Relaxed surfaces of Gd2GeO5 (P21/c)

Miller indices refer to the conventional cell with roughly a = 9.3 Å, b = 7.1 Å, c = 6.8 Å, beta = 104.9°. A slab's termination, or an adsorbate's site, needn't be the most stable one. Unless it was free, the lattice is the bulk crystal's, which may come from another functional.

A (100) slab (8 Gd, 4 Ge and 20 O atoms), relaxed in r2SCAN:
32
Lattice="6.8402 0 0 0 7.0872 0 0 0 22.4257" pbc="T T F"
O 0.768 1.376 7.715
O 4.188 2.168 7.715
O 6.33 4.146 7.725
O 2.91 6.485 7.725
Gd 4.096 4.38 8.043
Gd 0.676 6.251 8.043
Ge 3.949 0.64 8.432
Ge 0.529 2.904 8.432
O 1.894 4.063 8.636
O 5.314 6.568 8.636
O 3.709 0.918 10.204
O 0.289 2.625 10.204
O 4.151 4.368 10.238
O 0.731 6.263 10.238
Gd 1.845 4.415 10.966
Gd 5.265 6.215 10.966
Gd 1.575 0.872 11.46
Gd 4.995 2.672 11.46
O 6.11 0.825 12.188
O 2.69 2.719 12.188
O 6.552 4.462 12.222
O 3.132 6.169 12.222
O 1.526 0.52 13.79
O 4.946 3.024 13.79
Ge 6.312 4.183 13.994
Ge 2.892 6.447 13.994
Gd 6.165 0.837 14.383
Gd 2.745 2.707 14.383
O 3.93 0.602 14.702
O 0.51 2.941 14.702
O 2.653 4.92 14.711
O 6.073 5.711 14.711

A (100) slab with OH added as an adsorbate (8 Gd, 4 Ge, 1 H and 21 O atoms, net moment 1 μB), relaxed in r2SCAN with the first 16 atoms held:
34
Lattice="6.8402 0 0 0 7.0872 0 0 0 22.4257" pbc="T T F"
O 0.768 1.376 6.465
O 4.188 2.168 6.465
O 6.33 4.146 6.475
O 2.91 6.485 6.475
Gd 4.096 4.38 6.793
Gd 0.676 6.251 6.793
Ge 3.949 0.64 7.182
Ge 0.529 2.904 7.182
O 1.894 4.063 7.386
O 5.314 6.568 7.386
O 3.709 0.918 8.954
O 0.289 2.625 8.954
O 4.151 4.368 8.988
O 0.731 6.263 8.988
Gd 1.845 4.415 9.716
Gd 5.265 6.215 9.716
Gd 1.548 0.902 10.189
Gd 4.961 2.657 10.224
O 6.145 0.84 10.941
O 6.471 4.5 10.891
O 2.666 2.711 10.963
O 3.134 6.136 10.997
O 4.911 3.044 12.542
O 1.549 0.392 12.551
Ge 6.248 4.239 12.657
Ge 3.016 6.389 12.771
Gd 6.198 0.895 13.188
Gd 2.725 2.694 13.225
O 0.534 3.042 13.236
O 3.967 0.624 13.422
O 5.983 5.753 13.385
O 2.752 4.93 13.602
O 1.318 0.994 14.694
H 1.677 0.148 15.003

A (100) slab with OH added as an adsorbate (8 Gd, 4 Ge, 1 H and 21 O atoms, net moment 1 μB), relaxed in r2SCAN with the first 16 atoms held:
34
Lattice="6.8402 0 0 0 7.0872 0 0 0 22.4257" pbc="T T F"
O 0.768 1.376 6.465
O 4.188 2.168 6.465
O 6.33 4.146 6.475
O 2.91 6.485 6.475
Gd 4.096 4.38 6.793
Gd 0.676 6.251 6.793
Ge 3.949 0.64 7.182
Ge 0.529 2.904 7.182
O 1.894 4.063 7.386
O 5.314 6.568 7.386
O 3.709 0.918 8.954
O 0.289 2.625 8.954
O 4.151 4.368 8.988
O 0.731 6.263 8.988
Gd 1.845 4.415 9.716
Gd 5.265 6.215 9.716
Gd 1.557 0.903 10.198
Gd 4.969 2.671 10.213
O 6.105 0.828 10.943
O 2.684 2.723 10.929
O 6.538 4.462 10.962
O 3.141 6.166 10.988
O 1.532 0.543 12.547
O 4.926 3.026 12.525
Ge 6.291 4.184 12.733
Ge 2.899 6.492 12.731
Gd 6.163 0.854 13.136
Gd 2.746 2.669 13.205
O 0.497 2.947 13.436
O 2.506 4.957 13.427
O 6.056 5.724 13.429
O 3.938 0.584 13.495
O 3.358 3.808 15.182
H 2.697 4.368 15.608
